Relaxed structures: Fm-3m ZrN(100) on C2/c LuNbO4(010)

5 cells of ZrN(100) on 2 of LuNbO4(010), with [031] along [100]; the film is strained by +3.0% and −4.3% in the plane and +0.4% along its normal. The learned potential PET-MAD placed the film on the substrate, for up to three pairs of terminations. DFT then relaxed up to 6 Å on each side of the interface, with the rest of the substrate held and the rest of the film rigid, and the same atoms of each slab alone.

The interface (16 Lu, 30 N, 16 Nb, 64 O and 30 Zr atoms), relaxed in r2SCAN+rVV10:
156
Lattice="-4.6729 5.1506 0 -5.365 -5.1506 0 0 0 48" pbc="T T F"
O -5.234 -1.094 6.729
O -7.309 1.109 6.726
O -2.29 1.109 6.726
O -4.888 4.057 6.729
Lu -3.941 -2.572 7.725
Lu -3.595 2.579 7.725
Nb -6.276 0.005 7.757
Nb -1.257 0.005 7.757
O -5.396 -3.905 8.601
O -7.494 -1.245 8.595
O -2.475 -1.245 8.595
O -5.05 1.246 8.601
O -4.931 -1.305 9.402
O -7.613 1.306 9.398
O -2.594 1.306 9.398
O -4.585 3.845 9.402
Nb -8.783 0.002 10.178
Nb -3.764 0.002 10.178
Lu -6.446 -2.574 10.413
Lu -6.1 2.576 10.413
O -5.319 -4.286 11.292
O -7.574 -0.865 11.29
O -2.555 -0.865 11.29
O -4.973 0.864 11.292
O -5.149 -1.707 12.134
O -7.399 1.707 12.134
O -2.38 1.707 12.134
O -4.803 3.443 12.134
Lu -6.274 0 13.044
Lu -1.255 0 13.044
Nb -3.937 -2.575 13.241
Nb -3.591 2.575 13.241
O -5.084 -3.866 14.078
O -7.809 -1.284 14.078
O -2.79 -1.284 14.078
O -4.738 1.284 14.078
O -5.3 -1.284 14.759
O -7.248 1.284 14.759
O -2.229 1.284 14.759
O -4.954 3.867 14.759
Nb -6.447 -2.575 15.596
Nb -6.101 2.575 15.596
Lu -8.783 0 15.793
Lu -3.764 0 15.793
O -5.235 -3.443 16.703
O -7.658 -1.707 16.703
O -2.639 -1.707 16.703
O -4.889 1.707 16.703
O -5.062 -0.868 17.489
O -7.485 0.868 17.489
O -2.466 0.868 17.489
O -4.716 4.283 17.489
Lu -3.937 -2.575 18.399
Lu -3.591 2.575 18.399
Nb -6.274 0 18.596
Nb -1.255 0 18.596
O -5.473 -3.86 19.433
O -7.421 -1.291 19.433
O -2.402 -1.291 19.433
O -5.127 1.291 19.433
O -4.911 -1.291 20.114
O -7.636 1.291 20.114
O -2.617 1.291 20.114
O -4.565 3.86 20.114
Nb -8.783 0 20.951
Nb -3.764 0 20.951
Lu -6.447 -2.575 21.148
Lu -6.101 2.575 21.148
O -5.322 -4.283 22.058
O -7.572 -0.868 22.058
O -2.553 -0.868 22.058
O -4.976 0.868 22.058
O -2.389 1.718 22.848
O -5.148 -1.732 22.892
O -7.366 1.71 22.867
O -4.815 3.482 22.858
Lu -6.267 -0.022 23.713
Lu -1.284 0.012 23.75
Nb -3.597 2.605 23.941
Nb -3.868 -2.587 24.017
O -4.814 1.336 24.683
O -5.176 -3.868 24.769
O -7.814 -1.236 24.775
O -2.81 -1.189 24.804
O -5.296 -1.284 25.489
O -2.321 1.321 25.508
O -7.468 1.505 25.607
O -4.935 3.879 25.594
Nb -6.266 -2.744 26.236
Lu -4.021 0.206 26.305
Lu -8.64 -0.153 26.502
Nb -6.272 2.908 26.564
O -5.058 -3.589 27.413
O -7.397 -1.825 27.421
O -5.686 1.104 27.38
O -2.753 -1.012 27.48
Zr -6.086 0.71 29.436
N -8.25 -0.298 29.545
Zr -4.469 -3.441 29.568
Zr -7.418 -2.393 29.56
N -5.276 -1.361 29.633
Zr -3.152 -0.385 29.61
N -4.037 1.693 29.627
Zr -4.958 3.751 29.611
N -1.163 0.678 29.665
N -7.04 2.669 29.692
N -4.433 -3.442 31.83
N -7.371 -2.412 31.826
N -3.202 -0.364 31.845
N -6.144 0.671 31.822
Zr -5.293 -1.372 31.899
Zr -8.223 -0.339 31.886
Zr -1.132 0.683 31.911
Zr -4.073 1.694 31.905
Zr -7.015 2.705 31.903
N -4.94 3.766 31.856
Zr -4.42 -3.448 34.184
Zr -7.363 -2.418 34.184
N -5.286 -1.388 34.184
N -8.228 -0.358 34.184
Zr -3.209 -0.358 34.184
Zr -6.151 0.673 34.184
N -1.132 0.673 34.184
N -4.074 1.703 34.184
N -7.016 2.733 34.184
Zr -4.94 3.763 34.184
N -4.42 -3.448 36.483
N -7.363 -2.418 36.483
Zr -5.286 -1.388 36.483
Zr -8.228 -0.358 36.483
N -3.209 -0.358 36.483
N -6.151 0.673 36.483
Zr -1.132 0.673 36.483
Zr -4.074 1.703 36.483
Zr -7.016 2.733 36.483
N -4.94 3.763 36.483
Zr -4.421 -3.449 38.762
Zr -7.364 -2.419 38.762
N -5.285 -1.389 38.795
N -8.227 -0.359 38.795
Zr -3.21 -0.358 38.762
Zr -6.152 0.672 38.762
N -1.131 0.671 38.795
N -4.073 1.702 38.795
N -7.015 2.732 38.795
Zr -4.941 3.762 38.762
Zr -5.285 -1.388 40.955
Zr -8.228 -0.358 40.955
Zr -1.132 0.672 40.955
Zr -4.074 1.702 40.955
Zr -7.016 2.733 40.955
N -4.418 -3.448 41.153
N -7.36 -2.418 41.153
N -3.207 -0.357 41.153
N -6.149 0.673 41.153
N -4.938 3.763 41.153

The strained slab of Fm-3m ZrN(100) alone (30 N and 30 Zr atoms), relaxed in r2SCAN+rVV10:
60
Lattice="-4.6729 5.1506 0 -5.365 -5.1506 0 0 0 25.6" pbc="T T F"
N -5.161 -1.356 7.024
N -8.103 -0.326 7.024
N -1.008 0.704 7.024
N -3.95 1.734 7.024
N -6.892 2.764 7.024
Zr -4.295 -3.416 7.159
Zr -7.238 -2.386 7.159
Zr -3.084 -0.326 7.159
Zr -6.026 0.704 7.159
Zr -4.815 3.794 7.159
N -4.295 -3.416 9.322
N -7.238 -2.386 9.322
N -3.084 -0.326 9.322
N -6.026 0.705 9.322
N -4.815 3.795 9.322
Zr -5.161 -1.356 9.384
Zr -8.103 -0.326 9.384
Zr -1.007 0.705 9.384
Zr -3.949 1.735 9.384
Zr -6.892 2.765 9.384
Zr -4.295 -3.416 11.652
Zr -7.238 -2.386 11.652
N -5.161 -1.356 11.652
N -8.103 -0.326 11.652
Zr -3.084 -0.326 11.652
Zr -6.026 0.705 11.652
N -1.007 0.705 11.652
N -3.95 1.735 11.652
N -6.892 2.765 11.652
Zr -4.815 3.795 11.652
N -4.295 -3.416 13.951
N -7.238 -2.386 13.951
Zr -5.161 -1.356 13.951
Zr -8.103 -0.326 13.951
N -3.084 -0.326 13.951
N -6.026 0.705 13.951
Zr -1.007 0.705 13.951
Zr -3.95 1.735 13.951
Zr -6.892 2.765 13.951
N -4.815 3.795 13.951
Zr -4.297 -3.417 16.23
Zr -7.239 -2.387 16.23
Zr -3.085 -0.326 16.23
Zr -6.027 0.704 16.23
Zr -4.816 3.794 16.23
N -5.16 -1.357 16.264
N -8.102 -0.327 16.264
N -1.006 0.703 16.264
N -3.948 1.734 16.264
N -6.89 2.764 16.264
Zr -5.161 -1.356 18.423
Zr -8.103 -0.326 18.423
Zr -1.007 0.704 18.423
Zr -3.949 1.734 18.423
Zr -6.891 2.765 18.423
N -4.293 -3.416 18.621
N -7.235 -2.386 18.621
N -3.082 -0.325 18.621
N -6.024 0.705 18.621
N -4.813 3.795 18.621
